Relaxed structures: Li4SrBi2

Films of Li4SrBi2 with (11-20) faces were cut to different thicknesses. Each has the bulk's composition, and bare surfaces. Indices refer to the conventional cell of the ordered crystal (R-3m). The in-plane lattice was held at the bulk's, and all atoms relaxed.

The (11-20) surface of Li4SrBi2 (R-3m), 4.8 Å film, relaxed in HSE06:
14
Lattice="9.002 0.0219 0 -2.5725 7.8952 0 0 0 15.3865" pbc="T T F"
Li 6.373 0.259 6.339
Li 0.057 7.658 6.339
Bi 1.587 2.227 6.703
Li 4.262 2.939 6.707
Li 2.167 4.978 6.707
Bi 4.843 5.69 6.703
Sr -1.286 3.948 6.83
Sr 0 0 8.557
Li 3.454 1.03 8.679
Bi 6.129 1.742 8.683
Bi 0.301 6.175 8.683
Li 2.976 6.887 8.679
Li 1.343 3.711 9.047
Li 5.086 4.207 9.047

The (11-20) surface of Li4SrBi2 (R-3m), 4.8 Å film, relaxed in PBEsol:
14
Lattice="8.8951 0 0 -2.5611 7.8602 0 0 0 15.3865" pbc="T T F"
Li 6.301 0.264 6.323
Li 0.033 7.596 6.323
Bi 1.543 2.202 6.698
Li 4.213 2.909 6.708
Li 2.121 4.951 6.708
Bi 4.791 5.659 6.698
Sr -1.281 3.93 6.823
Sr 0 0 8.563
Li 3.401 1.021 8.679
Bi 6.071 1.728 8.688
Bi 0.263 6.132 8.688
Li 2.933 6.839 8.679
Li 1.314 3.666 9.063
Li 5.02 4.194 9.063

The (11-20) surface of Li4SrBi2 (R-3m), 4.8 Å film, relaxed in r2SCAN:
14
Lattice="9.0335 0.0214 0 -2.582 7.9245 0 0 0 15.3865" pbc="T T F"
Li 6.409 0.249 6.323
Li 0.042 7.697 6.323
Bi 1.587 2.241 6.717
Li 4.273 2.95 6.701
Li 2.179 4.995 6.701
Bi 4.864 5.705 6.717
Sr -1.291 3.962 6.829
Sr 0 0 8.558
Li 3.47 1.033 8.685
Bi 6.155 1.743 8.669
Bi 0.296 6.203 8.669
Li 2.982 6.913 8.685
Li 1.333 3.734 9.064
Li 5.118 4.212 9.064

The (11-20) surface of Li4SrBi2 (R-3m), 4.8 Å film, relaxed in r2SCAN+rVV10:
14
Lattice="8.9758 0.0151 0 -2.571 7.8907 0 0 0 15.3865" pbc="T T F"
Li 6.374 0.258 6.315
Li 0.031 7.647 6.315
Bi 1.571 2.223 6.713
Li 4.247 2.934 6.702
Li 2.157 4.972 6.702
Bi 4.834 5.682 6.713
Sr -1.285 3.945 6.817
Sr 0 0 8.57
Li 3.443 1.027 8.685
Bi 6.119 1.737 8.674
Bi 0.286 6.169 8.674
Li 2.962 6.879 8.685
Li 1.316 3.702 9.072
Li 5.089 4.204 9.072

The (11-20) surface of Li4SrBi2 (R-3m), 7.2 Å film, relaxed in HSE06:
21
Lattice="9.002 0.0219 0 -2.5725 7.8952 0 0 0 17.773" pbc="T T F"
Bi 1.487 2.178 6.412
Bi 4.942 5.739 6.412
Li 6.493 0.291 6.491
Li -0.064 7.626 6.491
Li 4.157 2.973 6.618
Li 2.272 4.944 6.618
Sr -1.286 3.948 6.806
Sr 0 0 8.886
Li 3.165 1.233 8.886
Bi 5.994 1.831 8.886
Li 1.496 3.427 8.886
Li 4.934 4.49 8.886
Bi 0.435 6.086 8.886
Li 3.265 6.684 8.886
Sr -1.286 3.948 10.967
Li 4.157 2.973 11.155
Li 2.272 4.944 11.155
Li 6.493 0.291 11.282
Li -0.064 7.626 11.282
Bi 1.487 2.178 11.361
Bi 4.942 5.739 11.361

The (11-20) surface of Li4SrBi2 (R-3m), 7.2 Å film, relaxed in PBEsol:
21
Lattice="8.8951 0 0 -2.5611 7.8602 0 0 0 17.773" pbc="T T F"
Bi 1.438 2.154 6.428
Bi 4.896 5.706 6.428
Li 6.458 0.313 6.457
Li -0.124 7.548 6.457
Li 4.11 2.927 6.605
Li 2.224 4.934 6.605
Sr -1.281 3.93 6.839
Sr 0 0 8.886
Li 3.129 1.187 8.886
Bi 5.928 1.809 8.886
Li 1.511 3.424 8.886
Li 4.823 4.436 8.886
Bi 0.406 6.051 8.886
Li 3.206 6.673 8.886
Sr -1.281 3.93 10.934
Li 4.11 2.927 11.168
Li 2.224 4.934 11.168
Li 6.458 0.313 11.316
Bi 1.438 2.154 11.345
Bi 4.896 5.706 11.345
Li -0.124 7.548 11.316

The (11-20) surface of Li4SrBi2 (R-3m), 7.2 Å film, relaxed in r2SCAN:
21
Lattice="9.0335 0.0214 0 -2.582 7.9245 0 0 0 17.773" pbc="T T F"
Bi 1.488 2.192 6.419
Bi 4.964 5.754 6.419
Li 6.565 0.304 6.456
Li -0.114 7.641 6.456
Li 4.172 2.976 6.584
Li 2.279 4.97 6.584
Sr -1.291 3.962 6.81
Sr 0 0 8.886
Li 3.194 1.218 8.886
Bi 6.032 1.836 8.886
Li 1.508 3.454 8.886
Li 4.944 4.491 8.886
Bi 0.42 6.11 8.886
Li 3.258 6.728 8.886
Sr -1.291 3.962 10.963
Li 4.172 2.976 11.189
Li 2.279 4.97 11.189
Li 6.565 0.304 11.317
Li -0.114 7.641 11.317
Bi 1.488 2.192 11.354
Bi 4.964 5.754 11.354

The (11-20) surface of Li4SrBi2 (R-3m), 7.2 Å film, relaxed in r2SCAN+rVV10:
21
Lattice="8.9758 0.0151 0 -2.571 7.8907 0 0 0 17.773" pbc="T T F"
Li 6.541 0.319 6.439
Bi 1.471 2.174 6.428
Bi 4.934 5.732 6.428
Li -0.136 7.587 6.439
Li 4.148 2.953 6.576
Li 2.256 4.953 6.576
Sr -1.285 3.945 6.819
Sr 0 0 8.886
Li 3.176 1.195 8.886
Bi 5.992 1.825 8.886
Li 1.514 3.446 8.886
Li 4.891 4.46 8.886
Bi 0.412 6.081 8.886
Li 3.229 6.711 8.886
Sr -1.285 3.945 10.954
Li 4.148 2.953 11.197
Li 2.256 4.953 11.197
Li 6.541 0.319 11.334
Bi 1.471 2.174 11.345
Bi 4.934 5.732 11.345
Li -0.136 7.587 11.334

The (11-20) surface of Li4SrBi2 (R-3m), 9.5 Å film, relaxed in HSE06:
28
Lattice="9.002 0.0219 0 -2.5725 7.8952 0 0 0 20.1595" pbc="T T F"
Li 6.526 0.334 6.41
Li -0.097 7.583 6.41
Bi 1.515 2.163 6.539
Bi 4.915 5.755 6.539
Li 4.194 2.976 6.648
Li 2.235 4.941 6.648
Sr -1.286 3.948 6.799
Bi 6.038 1.868 8.747
Bi 0.391 6.049 8.747
Li 3.278 1.151 8.799
Li 3.151 6.766 8.799
Sr 0 0 8.864
Li 1.529 3.476 8.982
Li 4.901 4.442 8.982
Li 6.187 0.494 11.178
Li 0.242 7.423 11.178
Sr -1.286 3.948 11.295
Bi 1.677 2.101 11.412
Li 4.438 2.818 11.36
Li 1.992 5.099 11.36
Bi 4.752 5.816 11.412
Sr 0 0 13.361
Li 3.522 0.993 13.512
Li 2.908 6.924 13.512
Bi 6.201 1.807 13.62
Bi 0.229 6.11 13.62
Li 1.19 3.635 13.749
Li 5.24 4.282 13.749

The (11-20) surface of Li4SrBi2 (R-3m), 9.5 Å film, relaxed in PBEsol:
28
Lattice="8.8951 0 0 -2.5611 7.8602 0 0 0 20.1595" pbc="T T F"
Li 6.552 0.37 6.392
Li -0.218 7.49 6.392
Bi 1.457 2.138 6.562
Li 4.148 2.929 6.631
Li 2.186 4.931 6.631
Bi 4.877 5.722 6.562
Sr -1.281 3.93 6.84
Li 3.235 1.122 8.787
Bi 5.977 1.847 8.765
Bi 0.357 6.013 8.765
Li 3.099 6.738 8.787
Sr 0 0 8.923
Li 1.543 3.474 8.983
Li 4.792 4.387 8.983
Li 6.072 0.457 11.176
Sr -1.281 3.93 11.237
Li 0.262 7.404 11.176
Bi 1.638 2.083 11.394
Li 4.38 2.808 11.373
Li 1.955 5.052 11.373
Bi 4.696 5.777 11.394
Sr 0 0 13.32
Li 3.467 1.001 13.529
Li 2.867 6.859 13.529
Bi 6.158 1.792 13.598
Bi 0.177 6.068 13.598
Li 1.063 3.56 13.768
Li 5.271 4.3 13.768

The (11-20) surface of Li4SrBi2 (R-3m), 9.5 Å film, relaxed in r2SCAN:
28
Lattice="9.0335 0.0214 0 -2.582 7.9245 0 0 0 20.1595" pbc="T T F"
Li 6.592 0.346 6.378
Li -0.141 7.6 6.378
Bi 1.516 2.173 6.538
Bi 4.936 5.773 6.538
Li 4.211 2.984 6.621
Li 2.241 4.962 6.621
Sr -1.291 3.962 6.797
Bi 6.07 1.873 8.742
Bi 0.382 6.073 8.742
Li 3.298 1.148 8.781
Li 3.153 6.798 8.781
Sr 0 0 8.867
Li 1.52 3.489 8.98
Li 4.931 4.457 8.98
Li 6.222 0.494 11.18
Li 0.229 7.452 11.18
Sr -1.291 3.962 11.292
Bi 1.673 2.11 11.418
Li 4.444 2.836 11.379
Li 2.007 5.11 11.379
Bi 4.779 5.836 11.418
Sr 0 0 13.362
Li 3.532 1 13.539
Li 2.92 6.946 13.539
Bi 6.227 1.811 13.621
Bi 0.225 6.135 13.621
Li 1.15 3.638 13.781
Li 5.301 4.308 13.781

The (11-20) surface of Li4SrBi2 (R-3m), 9.5 Å film, relaxed in r2SCAN+rVV10:
28
Lattice="8.9758 0.0151 0 -2.571 7.8907 0 0 0 20.1595" pbc="T T F"
Li 6.574 0.36 6.373
Li -0.17 7.546 6.373
Bi 1.496 2.155 6.551
Li 4.186 2.96 6.615
Li 2.218 4.945 6.615
Bi 4.908 5.751 6.551
Sr -1.285 3.945 6.805
Li 3.276 1.135 8.782
Bi 6.032 1.863 8.753
Bi 0.372 6.043 8.753
Li 3.128 6.771 8.782
Sr 0 0 8.891
Li 1.523 3.479 8.98
Li 4.882 4.427 8.98
Li 6.168 0.481 11.179
Li 0.237 7.424 11.179
Sr -1.285 3.945 11.269
Bi 1.658 2.097 11.406
Li 4.414 2.825 11.378
Li 1.991 5.08 11.378
Bi 4.747 5.809 11.406
Sr 0 0 13.354
Li 3.504 1 13.544
Li 2.901 6.906 13.544
Bi 6.194 1.805 13.609
Bi 0.211 6.101 13.609
Li 1.116 3.601 13.787
Li 5.289 4.305 13.787

The (11-20) surface of Li4SrBi2 (R-3m), 11.9 Å film, relaxed in HSE06:
35
Lattice="9.002 0.0219 0 -2.5725 7.8952 0 0 0 22.546" pbc="T T F"
Li 6.526 0.342 6.442
Li -0.097 7.575 6.442
Bi 1.503 2.154 6.457
Bi 4.927 5.763 6.457
Li 4.179 2.979 6.63
Li 2.251 4.938 6.63
Sr -1.286 3.948 6.804
Li 3.237 1.162 8.827
Bi 6.024 1.883 8.815
Bi 0.405 6.034 8.815
Li 3.193 6.755 8.827
Sr 0 0 8.866
Li 1.502 3.433 8.905
Li 4.927 4.484 8.905
Li 6.183 0.486 11.273
Bi 1.612 2.031 11.273
Li 4.331 2.87 11.273
Sr -1.286 3.948 11.273
Li 2.099 5.047 11.273
Bi 4.817 5.886 11.273
Li 0.246 7.432 11.273
Li 1.502 3.433 13.641
Li 4.927 4.484 13.641
Sr 0 0 13.68
Li 3.237 1.162 13.719
Bi 6.024 1.883 13.731
Bi 0.405 6.034 13.731
Li 3.193 6.755 13.719
Sr -1.286 3.948 15.742
Li 4.179 2.979 15.916
Li 2.251 4.938 15.916
Li 6.526 0.342 16.104
Bi 1.503 2.154 16.089
Bi 4.927 5.763 16.089
Li -0.097 7.575 16.104

The (11-20) surface of Li4SrBi2 (R-3m), 11.9 Å film, relaxed in PBEsol:
35
Lattice="8.8951 0 0 -2.5611 7.8602 0 0 0 22.546" pbc="T T F"
Li 6.518 0.368 6.425
Li -0.184 7.492 6.425
Bi 1.446 2.13 6.487
Bi 4.888 5.73 6.487
Li 4.131 2.934 6.628
Li 2.203 4.927 6.628
Sr -1.281 3.93 6.845
Li 3.198 1.132 8.821
Bi 5.964 1.863 8.834
Bi 0.37 5.997 8.834
Li 3.136 6.728 8.821
Sr 0 0 8.904
Li 1.503 3.426 8.92
Li 4.831 4.434 8.92
Li 6.078 0.454 11.273
Bi 1.566 2.009 11.273
Li 4.272 2.834 11.273
Sr -1.281 3.93 11.273
Li 2.062 5.026 11.273
Bi 4.768 5.851 11.273
Li 0.256 7.407 11.273
Sr 0 0 13.642
Li 1.503 3.426 13.626
Li 4.831 4.434 13.626
Li 3.198 1.132 13.725
Bi 5.964 1.863 13.712
Bi 0.37 5.997 13.712
Li 3.136 6.728 13.725
Sr -1.281 3.93 15.701
Li 4.131 2.934 15.918
Li 2.203 4.927 15.918
Li 6.518 0.368 16.121
Bi 1.446 2.13 16.059
Bi 4.888 5.73 16.059
Li -0.184 7.492 16.121

The (11-20) surface of Li4SrBi2 (R-3m), 11.9 Å film, relaxed in r2SCAN:
35
Lattice="9.0335 0.0214 0 -2.582 7.9245 0 0 0 22.546" pbc="T T F"
Li 6.6 0.355 6.404
Li -0.148 7.591 6.404
Bi 1.501 2.165 6.454
Bi 4.95 5.781 6.454
Li 4.194 2.985 6.597
Li 2.257 4.961 6.597
Sr -1.291 3.962 6.796
Li 3.257 1.156 8.809
Bi 6.056 1.891 8.805
Bi 0.395 6.055 8.805
Li 3.194 6.79 8.809
Sr 0 0 8.867
Li 1.494 3.447 8.899
Li 4.958 4.499 8.899
Li 6.23 0.494 11.273
Bi 1.614 2.039 11.273
Li 4.344 2.874 11.273
Sr -1.291 3.962 11.273
Li 2.107 5.072 11.273
Bi 4.838 5.907 11.273
Li 0.221 7.451 11.273
Li 1.494 3.447 13.646
Li 4.958 4.499 13.646
Sr 0 0 13.679
Li 3.257 1.156 13.737
Bi 6.056 1.891 13.741
Bi 0.395 6.055 13.741
Li 3.194 6.79 13.737
Sr -1.291 3.962 15.75
Li 4.194 2.985 15.949
Li 2.257 4.961 15.949
Li 6.6 0.355 16.142
Bi 1.501 2.165 16.092
Bi 4.95 5.781 16.092
Li -0.148 7.591 16.142

The (11-20) surface of Li4SrBi2 (R-3m), 11.9 Å film, relaxed in r2SCAN+rVV10:
35
Lattice="8.9758 0.0151 0 -2.571 7.8907 0 0 0 22.546" pbc="T T F"
Li 6.577 0.369 6.398
Li -0.172 7.537 6.398
Bi 1.483 2.147 6.472
Bi 4.922 5.759 6.472
Li 4.17 2.962 6.597
Li 2.235 4.944 6.597
Sr -1.285 3.945 6.81
Li 3.238 1.141 8.811
Bi 6.02 1.88 8.818
Bi 0.385 6.026 8.818
Li 3.167 6.765 8.811
Sr 0 0 8.886
Li 1.494 3.435 8.908
Li 4.911 4.471 8.908
Li 6.178 0.484 11.273
Bi 1.599 2.027 11.273
Li 4.317 2.855 11.273
Sr -1.285 3.945 11.273
Li 2.088 5.05 11.273
Bi 4.806 5.879 11.273
Li 0.227 7.422 11.273
Li 1.494 3.435 13.638
Li 4.911 4.471 13.638
Sr 0 0 13.66
Li 3.238 1.141 13.735
Bi 6.02 1.88 13.728
Bi 0.385 6.026 13.728
Li 3.167 6.765 13.735
Sr -1.285 3.945 15.736
Li 4.17 2.962 15.949
Li 2.235 4.944 15.949
Li 6.577 0.369 16.148
Bi 1.483 2.147 16.074
Bi 4.922 5.759 16.074
Li -0.172 7.537 16.148
